Relaxed structures: Sr3Ga3Ge2NbO14

In Sr3Ga3Ge2NbO14, one Ga atom in 6 was replaced by Al or Co. All runs used one cell of 46 atoms, in which the atoms and the lattice relaxed.

Sr3Ga3Ge2NbO14 (P321), relaxed in r2SCAN:
{"group": "P321", "cell": {"a": 8.391, "c": 5.119}, "sites": [["Ga", "3f", 0, 0.2481, 0.5], ["Ge", "2d", "1/3", "2/3", 0.5314], ["Nb", "1a", 0, 0, 0], ["O", "2d", "1/3", "2/3", 0.1965], ["O", "6g", 0.0895, 0.8713, 0.2336], ["O", "6g", 0.1586, 0.4637, 0.6799], ["Sr", "3e", 0, 0.5755, 0]]}

Sr3Ga3Ge2NbO14 (P321), relaxed in r2SCAN+rVV10:
{"group": "P321", "cell": {"a": 8.348, "c": 5.107}, "sites": [["Ga", "3f", 0, 0.2469, 0.5], ["Ge", "2d", "1/3", "2/3", 0.5319], ["Nb", "1a", 0, 0, 0], ["O", "2d", "1/3", "2/3", 0.1963], ["O", "6g", 0.0879, 0.8692, 0.2341], ["O", "6g", 0.1588, 0.4626, 0.6816], ["Sr", "3e", 0, 0.5742, 0]]}

Al substituting for Ga in Sr3Ga3Ge2NbO14 (P321), 1 in 6, relaxed in HSE06:
{"group": "C2", "cell": {"a": 14.547, "b": 8.394, "c": 10.209, "beta": 90.14}, "sites": [["Al", "2b", 0, 0.7483, 0.5], ["Ga", "2a", 0, 0.7505, 0], ["Ga", "4c", 0.1235, 0.123, 0.9998], ["Ga", "4c", 0.1246, 0.1261, 0.4994], ["Ge", "4c", 0.1657, 0.5025, 0.4849], ["Ge", "4c", 0.1666, 0.4995, 0.9846], ["Nb", "4c", 0.0002, 0.9977, 0.2518], ["O", "4c", 0.0446, 0.1702, 0.134], ["O", "4c", 0.0453, 0.171, 0.6335], ["O", "4c", 0.06, 0.8441, 0.629], ["O", "4c", 0.0634, 0.8452, 0.1345], ["O", "4c", 0.0769, 0.6183, 0.4161], ["O", "4c", 0.0789, 0.6137, 0.9106], ["O", "4c", 0.1086, 0.9799, 0.8652], ["O", "4c", 0.1102, 0.9834, 0.3652], ["O", "4c", 0.1521, 0.3143, 0.4103], ["O", "4c", 0.153, 0.3106, 0.9112], ["O", "4c", 0.1666, 0.4999, 0.1522], ["O", "4c", 0.1667, 0.5001, 0.6524], ["O", "4c", 0.2323, 0.0737, 0.0888], ["O", "4c", 0.2333, 0.0773, 0.5883], ["Sr", "4c", 0.0007, 0.4225, 0.2503], ["Sr", "4c", 0.211, 0.7877, 0.7489], ["Sr", "4c", 0.2125, 0.7899, 0.249]]}

Al substituting for Ga in Sr3Ga3Ge2NbO14 (P321), 1 in 6, relaxed in PBEsol:
{"group": "C2", "cell": {"a": 14.467, "b": 8.346, "c": 10.195, "beta": 90.15}, "sites": [["Al", "2b", 0, 0.7508, 0.5], ["Ga", "2a", 0, 0.7525, 0], ["Ga", "4c", 0.1227, 0.1224, 0.0001], ["Ga", "4c", 0.1238, 0.1251, 0.4994], ["Ge", "4c", 0.1658, 0.5022, 0.4845], ["Ge", "4c", 0.1667, 0.4997, 0.9843], ["Nb", "4c", 0.0001, 0.9978, 0.7483], ["O", "4c", 0.043, 0.1735, 0.1337], ["O", "4c", 0.0438, 0.1742, 0.633], ["O", "4c", 0.0627, 0.8448, 0.629], ["O", "4c", 0.0658, 0.8463, 0.1339], ["O", "4c", 0.0765, 0.6196, 0.413], ["O", "4c", 0.0786, 0.6155, 0.9074], ["O", "4c", 0.1093, 0.9761, 0.8662], ["O", "4c", 0.1105, 0.9784, 0.3666], ["O", "4c", 0.1515, 0.3127, 0.4069], ["O", "4c", 0.1523, 0.3096, 0.9081], ["O", "4c", 0.1667, 0.5002, 0.1532], ["O", "4c", 0.1668, 0.4998, 0.6534], ["O", "4c", 0.2314, 0.0736, 0.0922], ["O", "4c", 0.2323, 0.0763, 0.5916], ["Sr", "4c", 0.0007, 0.4238, 0.2504], ["Sr", "4c", 0.2115, 0.7874, 0.7488], ["Sr", "4c", 0.213, 0.7893, 0.2491]]}

Al substituting for Ga in Sr3Ga3Ge2NbO14 (P321), 1 in 6, relaxed in r2SCAN:
{"group": "C2", "cell": {"a": 14.513, "b": 8.38, "c": 10.215, "beta": 90.17}, "sites": [["Al", "2b", 0, 0.7484, 0.5], ["Ga", "2a", 0, 0.7512, 0], ["Ga", "4c", 0.1232, 0.123, 0.9998], ["Ga", "4c", 0.1243, 0.1258, 0.4994], ["Ge", "4c", 0.1658, 0.5021, 0.4849], ["Ge", "4c", 0.1667, 0.4996, 0.9847], ["Nb", "4c", 0.0002, 0.9978, 0.2517], ["O", "4c", 0.0442, 0.1719, 0.1334], ["O", "4c", 0.045, 0.1727, 0.6329], ["O", "4c", 0.0609, 0.844, 0.6283], ["O", "4c", 0.0643, 0.8448, 0.134], ["O", "4c", 0.0773, 0.6194, 0.4152], ["O", "4c", 0.0793, 0.6154, 0.9097], ["O", "4c", 0.1092, 0.9787, 0.8659], ["O", "4c", 0.1111, 0.9825, 0.3655], ["O", "4c", 0.1512, 0.3138, 0.4094], ["O", "4c", 0.1519, 0.3106, 0.9103], ["O", "4c", 0.1666, 0.4999, 0.6527], ["O", "4c", 0.1667, 0.4999, 0.1525], ["O", "4c", 0.2317, 0.0726, 0.0897], ["O", "4c", 0.2327, 0.0755, 0.5893], ["Sr", "4c", 0.0006, 0.4239, 0.2502], ["Sr", "4c", 0.2117, 0.7871, 0.7488], ["Sr", "4c", 0.2133, 0.789, 0.2491]]}

Al substituting for Ga in Sr3Ga3Ge2NbO14 (P321), 1 in 6, relaxed in r2SCAN+rVV10:
{"group": "C2", "cell": {"a": 14.439, "b": 8.339, "c": 10.189, "beta": 90.18}, "sites": [["Al", "2b", 0, 0.7495, 0.5], ["Ga", "2a", 0, 0.7523, 0], ["Ga", "4c", 0.1226, 0.1225, 0.9998], ["Ga", "4c", 0.1237, 0.1251, 0.4993], ["Ge", "4c", 0.1658, 0.502, 0.4846], ["Ge", "4c", 0.1667, 0.4997, 0.9844], ["Nb", "4c", 0.0002, 0.9979, 0.2517], ["O", "4c", 0.0433, 0.1733, 0.1331], ["O", "4c", 0.0441, 0.1741, 0.6326], ["O", "4c", 0.062, 0.8448, 0.628], ["O", "4c", 0.0654, 0.8456, 0.1336], ["O", "4c", 0.0773, 0.6203, 0.4143], ["O", "4c", 0.0793, 0.6165, 0.9089], ["O", "4c", 0.1095, 0.9769, 0.8662], ["O", "4c", 0.1114, 0.9805, 0.3658], ["O", "4c", 0.1507, 0.3133, 0.4086], ["O", "4c", 0.1514, 0.3103, 0.9095], ["O", "4c", 0.1665, 0.4998, 0.6528], ["O", "4c", "1/6", 0.4999, 0.1527], ["O", "4c", 0.2313, 0.0722, 0.0905], ["O", "4c", 0.2321, 0.0747, 0.5901], ["Sr", "4c", 0.0006, 0.4251, 0.2502], ["Sr", "4c", 0.2122, 0.7865, 0.7486], ["Sr", "4c", 0.2139, 0.7882, 0.2491]]}

Co substituting for Ga in Sr3Ga3Ge2NbO14 (P321), 1 in 6, spin-polarized, relaxed in HSE06:
{"group": "C2", "cell": {"a": 14.593, "b": 8.372, "c": 10.249, "beta": 90.34}, "sites": [["Co", "2a", 0, 0.2319, 0], ["Ga", "2b", 0, 0.2485, 0.5], ["Ga", "4c", 0.125, 0.8764, 0.9998], ["Ga", "4c", 0.1253, 0.8755, 0.4992], ["Ge", "4c", 0.1658, 0.4994, 0.0156], ["Ge", "4c", 0.1666, 0.5001, 0.5165], ["Nb", "4c", 0.0008, 0.9989, 0.7482], ["O", "4c", 0.0457, 0.8271, 0.3652], ["O", "4c", 0.046, 0.8292, 0.8653], ["O", "4c", 0.0635, 0.153, 0.3669], ["O", "4c", 0.0648, 0.1589, 0.861], ["O", "4c", 0.079, 0.386, 0.5893], ["O", "4c", 0.0797, 0.3833, 0.0877], ["O", "4c", 0.1043, 0.0234, 0.1293], ["O", "4c", 0.1084, 0.0178, 0.633], ["O", "4c", 0.1526, 0.6894, 0.0895], ["O", "4c", 0.1544, 0.6894, 0.5894], ["O", "4c", 0.1666, 0.4996, 0.3495], ["O", "4c", 0.1687, 0.5023, 0.8487], ["O", "4c", 0.2319, 0.9282, 0.911], ["O", "4c", 0.2324, 0.9253, 0.4101], ["Sr", "4c", 0.0002, 0.5723, 0.7534], ["Sr", "4c", 0.2104, 0.2135, 0.2481], ["Sr", "4c", 0.2128, 0.2109, 0.7495]]}

Co substituting for Ga in Sr3Ga3Ge2NbO14 (P321), 1 in 6, spin-polarized, relaxed in PBEsol:
{"group": "C2", "cell": {"a": 14.511, "b": 8.326, "c": 10.232, "beta": 90.37}, "sites": [["Co", "2a", 0, 0.2297, 0], ["Ga", "2b", 0, 0.2469, 0.5], ["Ga", "4c", 0.1242, 0.8767, 0.0003], ["Ga", "4c", 0.1243, 0.8765, 0.4993], ["Ge", "4c", 0.1658, 0.4989, 0.0159], ["Ge", "4c", 0.1666, 0.5004, 0.5168], ["Nb", "4c", 0.0005, 0.9991, 0.7483], ["O", "4c", 0.0437, 0.8239, 0.3662], ["O", "4c", 0.0444, 0.8266, 0.8662], ["O", "4c", 0.0659, 0.1531, 0.3671], ["O", "4c", 0.0664, 0.1587, 0.8617], ["O", "4c", 0.0788, 0.3847, 0.5925], ["O", "4c", 0.0799, 0.3804, 0.0908], ["O", "4c", 0.1061, 0.0254, 0.1304], ["O", "4c", 0.1088, 0.0227, 0.6319], ["O", "4c", 0.1519, 0.69, 0.0929], ["O", "4c", 0.1538, 0.6909, 0.5928], ["O", "4c", 0.1666, 0.5002, 0.3484], ["O", "4c", 0.1686, 0.5019, 0.8475], ["O", "4c", 0.2306, 0.9292, 0.9077], ["O", "4c", 0.2313, 0.9259, 0.407], ["Sr", "4c", 0.0001, 0.5713, 0.7538], ["Sr", "4c", 0.2108, 0.2139, 0.2478], ["Sr", "4c", 0.2133, 0.2115, 0.7491]]}

Co substituting for Ga in Sr3Ga3Ge2NbO14 (P321), 1 in 6, spin-polarized, relaxed in r2SCAN:
{"group": "C2", "cell": {"a": 14.569, "b": 8.35, "c": 10.256, "beta": 90.4}, "sites": [["Co", "2a", 0, 0.2297, 0], ["Ga", "2b", 0, 0.2478, 0.5], ["Ga", "4c", 0.1248, 0.8766, 0.9998], ["Ga", "4c", 0.1251, 0.8758, 0.4992], ["Ge", "4c", 0.166, 0.4993, 0.0156], ["Ge", "4c", 0.1666, 0.5002, 0.5165], ["Nb", "4c", 0.0008, 0.9987, 0.748], ["O", "4c", 0.0454, 0.8251, 0.3659], ["O", "4c", 0.0458, 0.8275, 0.8658], ["O", "4c", 0.0645, 0.1537, 0.3673], ["O", "4c", 0.0658, 0.1599, 0.8609], ["O", "4c", 0.0795, 0.3845, 0.5902], ["O", "4c", 0.0807, 0.3813, 0.0886], ["O", "4c", 0.1047, 0.0244, 0.1288], ["O", "4c", 0.1088, 0.0195, 0.6319], ["O", "4c", 0.1517, 0.6897, 0.0904], ["O", "4c", 0.1536, 0.6898, 0.5906], ["O", "4c", 0.1666, 0.4998, 0.3492], ["O", "4c", 0.1691, 0.5021, 0.8484], ["O", "4c", 0.231, 0.9304, 0.9098], ["O", "4c", 0.2317, 0.9269, 0.4092], ["Sr", "4c", 0.0003, 0.5702, 0.7539], ["Sr", "4c", 0.2109, 0.2141, 0.2477], ["Sr", "4c", 0.2136, 0.2117, 0.7492]]}

Co substituting for Ga in Sr3Ga3Ge2NbO14 (P321), 1 in 6, spin-polarized, relaxed in r2SCAN+rVV10:
{"group": "C2", "cell": {"a": 14.499, "b": 8.305, "c": 10.23, "beta": 90.43}, "sites": [["Co", "2a", 0, 0.2279, 0], ["Ga", "2b", 0, 0.2464, 0.5], ["Ga", "4c", 0.1244, 0.8771, 0.9998], ["Ga", "4c", 0.1244, 0.8765, 0.4989], ["Ge", "4c", 0.1659, 0.4992, 0.0158], ["Ge", "4c", 0.1665, 0.5003, 0.5167], ["Nb", "4c", 0.0011, 0.9988, 0.7481], ["O", "4c", 0.0444, 0.8236, 0.366], ["O", "4c", 0.0451, 0.8261, 0.8661], ["O", "4c", 0.0657, 0.1528, 0.3676], ["O", "4c", 0.067, 0.1597, 0.8609], ["O", "4c", 0.0795, 0.3833, 0.5909], ["O", "4c", 0.0806, 0.3801, 0.0891], ["O", "4c", 0.1044, 0.027, 0.1278], ["O", "4c", 0.109, 0.0217, 0.6315], ["O", "4c", 0.1511, 0.69, 0.0913], ["O", "4c", 0.153, 0.6904, 0.5914], ["O", "4c", 0.1665, 0.4998, 0.3491], ["O", "4c", 0.1693, 0.5022, 0.8482], ["O", "4c", 0.2305, 0.9309, 0.909], ["O", "4c", 0.2312, 0.9278, 0.4083], ["Sr", "4c", 0.0003, 0.5689, 0.7539], ["Sr", "4c", 0.2114, 0.2144, 0.2478], ["Sr", "4c", 0.2144, 0.2123, 0.749]]}
